Relaxed crystal structures

BiAuS2 (P21/m), relaxed in r2SCAN+rVV10:
{"group": "P2_1/m", "cell": {"a": 7.656, "b": 4.063, "c": 7.606, "beta": 107.41}, "sites": [["Bi", "2e", 0.2496, 0.25, 0.0235], ["Au", "2e", 0.8323, 0.25, 0.4879], ["S", "2e", 0.6689, 0.25, 0.1823], ["S", "2e", 0.9089, 0.25, 0.8016]]}

NaBiTe2 (R-3m), relaxed in r2SCAN+rVV10:
{"group": "R-3m", "cell": {"a": 4.455, "c": 22.524}, "sites": [["Na", "3a", 0, 0, 0], ["Bi", "3b", 0, 0, 0.5], ["Te", "6c", 0, 0, 0.2468]]}

KBi2CuS4 (Cmc21), relaxed in r2SCAN+rVV10:
{"group": "Cmc2_1", "cell": {"a": 4.005, "b": 13.669, "c": 14.12}, "sites": [["K", "4a", 0, 0.1094, 0], ["Bi", "4a", 0, 0.3532, 0.2032], ["Bi", "4a", 0, 0.3771, 0.8229], ["Cu", "4a", 0, 0.1522, 0.5187], ["S", "4a", 0, 0.0134, 0.773], ["S", "4a", 0, 0.257, 0.3729], ["S", "4a", 0, 0.2702, 0.6414], ["S", "4a", 0, 0.4297, 0.0074]]}
